Relaxed structures: Zn0.625Cd0.375S0.125Se0.875/ZnSe on Zn0.625Cd0.375S0.125Se0.875(110)

Each layer is strained to the substrate's lattice, and an alloy is one quasirandom cell.

Bulk Zn0.625Cd0.375S0.125Se0.875, strained in its (110) plane (6 Cd, 2 S, 14 Se and 10 Zn atoms), relaxed in r2SCAN+rVV10:
32
Lattice="8.1869 0 0 0 11.578 0 0 0 8.1846" pbc="T T T"
Se 6.13 4.419 0.915
Se 2.068 10.246 0.889
Zn 0.035 0.076 0.978
Zn 4.046 0.189 0.984
Se 2.062 4.309 1.025
Zn 0.035 5.699 0.994
Zn 4.061 5.71 0.995
Se 6.111 10.389 1.013
Se 0.126 1.484 2.971
S 3.966 1.482 2.953
Zn 2.116 2.901 3.033
Cd 6.086 2.891 3.046
Cd 2.05 8.648 2.99
Cd 6.135 8.644 2.993
Se -0.001 6.997 3.069
Se 4.093 7 3.064
Se 2.069 4.248 5.116
Se 6.098 10.166 5.11
Cd 0.046 0.065 5.167
Cd 4.036 0.193 5.154
Se 6.128 4.364 5.234
Zn 0.041 5.685 5.159
Zn 4.061 5.707 5.154
Se 2.083 10.02 5.22
Zn 2.117 2.913 7.198
Zn 6.064 2.905 7.201
Se 0.116 7.125 7.178
Se 3.982 7.12 7.179
Zn 2.059 8.631 7.207
Cd 6.136 8.631 7.223
Se 0.001 1.623 7.267
S 4.086 1.61 7.277

Bulk ZnSe, strained in its (110) plane (ZnSe), relaxed in r2SCAN+rVV10:
{"group": "Imm2", "cell": {"a": 3.921, "b": 4.093, "c": 5.789}, "sites": [["Se", "2b", 0, 0.5, 0.4963], ["Zn", "2a", 0, 0, 0.2537]]}

A superlattice of the two layers (12 Cd, 4 S, 60 Se and 52 Zn atoms), relaxed in r2SCAN:
128
Lattice="8.1869 0 0 0 11.578 0 0 0 32.053" pbc="T T T"
Se 6.137 4.401 0.874
Se 6.126 10.268 0.947
Zn 0.02 0.029 0.953
Se 2.061 4.318 1
Zn 0.025 5.714 0.998
Zn 4.076 5.732 0.973
Se 2.058 10.22 0.956
Zn 4.067 0.086 1.055
Se 0.115 1.472 2.922
S 3.98 1.464 2.958
Zn 2.118 2.882 3.001
Cd 6.087 2.9 3.027
Cd 2.046 8.593 3.029
Cd 6.144 8.594 2.979
Se -0.001 6.95 3.104
Se 4.097 6.96 3.08
Cd 0.046 0.062 5.132
Se 2.073 4.21 5.108
Se 6.103 10.153 5.072
Cd 4.037 0.172 5.158
Se 6.123 4.332 5.242
Zn 0.04 5.636 5.182
Zn 4.058 5.683 5.174
Se 2.077 10.008 5.231
Zn 2.12 2.889 7.193
Zn 6.067 2.875 7.21
Se 0.116 7.104 7.176
Se 3.987 7.108 7.18
Zn 2.058 8.61 7.214
Cd 6.142 8.621 7.187
Se 0.004 1.596 7.253
S 4.088 1.583 7.281
Zn 0.036 0.05 9.144
Se 6.132 4.401 9.103
Se 2.068 10.22 9.081
Zn 4.05 0.153 9.164
Se 2.065 4.295 9.198
Zn 0.037 5.688 9.178
Zn 4.065 5.701 9.181
Se 6.116 10.358 9.179
Se 0.129 1.456 11.142
S 3.978 1.462 11.119
Zn 2.12 2.867 11.191
Cd 6.098 2.875 11.237
Se -0.001 6.983 11.246
Se 4.095 6.995 11.244
Cd 2.047 8.638 11.195
Cd 6.14 8.638 11.178
Cd 4.038 0.188 13.322
Se 2.072 4.213 13.277
Zn 0.039 5.639 13.311
Zn 4.058 5.684 13.314
Se 6.104 10.167 13.292
Cd 0.05 0.071 13.365
Se 6.124 4.334 13.436
Se 2.083 10.018 13.421
Se 0.116 7.097 15.3
Se 3.988 7.095 15.326
Zn 2.119 2.911 15.379
Zn 6.066 2.909 15.434
Zn 2.059 8.599 15.391
Cd 6.143 8.597 15.377
Se 0.002 1.605 15.485
S 4.09 1.591 15.453
Zn 4.075 0.091 17.283
Zn 0.017 5.75 17.342
Se 2.062 10.18 17.295
Zn 0.025 0.03 17.367
Se 2.053 4.348 17.37
Se 6.131 4.387 17.384
Zn 4.071 5.756 17.373
Se 6.129 10.274 17.411
Se 0.008 1.485 19.35
Se 4.089 1.486 19.314
Zn 2.048 2.885 19.338
Zn 6.143 2.884 19.327
Se 4.094 7.294 19.292
Se 8.185 7.293 19.271
Zn 2.05 8.708 19.275
Zn 6.135 8.713 19.314
Se 2.046 4.401 21.274
Se 6.141 4.393 21.271
Zn 4.096 5.807 21.262
Zn 8.184 5.813 21.253
Se 2.046 10.159 21.263
Se 6.139 10.161 21.297
Zn -0.001 11.564 21.293
Zn 4.092 11.565 21.268
Se 0 1.486 23.24
Se 4.089 1.484 23.228
Zn 2.045 2.899 23.228
Zn 6.138 2.893 23.223
Se 4.092 7.269 23.241
Se 8.185 7.27 23.237
Zn 2.046 8.674 23.226
Zn 6.137 8.674 23.253
Zn 4.087 0.002 25.2
Se 2.043 4.374 25.199
Se 6.136 4.375 25.187
Zn 4.088 5.777 25.202
Zn 8.184 5.778 25.202
Se 2.044 10.165 25.188
Se 6.136 10.17 25.204
Zn 0 11.574 25.199
Zn 6.135 2.896 27.149
Zn 2.042 8.672 27.146
Se 4.088 1.486 27.168
Se 8.184 1.488 27.155
Zn 2.042 2.901 27.169
Se 4.087 7.268 27.163
Se 8.182 7.268 27.166
Zn 6.133 8.671 27.154
Se 2.042 4.4 29.131
Se 6.136 4.4 29.095
Zn 4.09 5.81 29.147
Se 2.042 10.161 29.103
Se 6.136 10.155 29.11
Zn 4.09 11.563 29.124
Zn 8.181 11.562 29.101
Zn 8.181 5.815 29.157
Se 8.186 1.491 31.038
Zn 6.135 2.877 31.02
Se 4.09 1.485 31.079
Zn 2.047 2.879 31.062
Se 0.003 7.291 31.141
Se 4.087 7.293 31.119
Zn 2.049 8.704 31.078
Zn 6.133 8.708 31.099
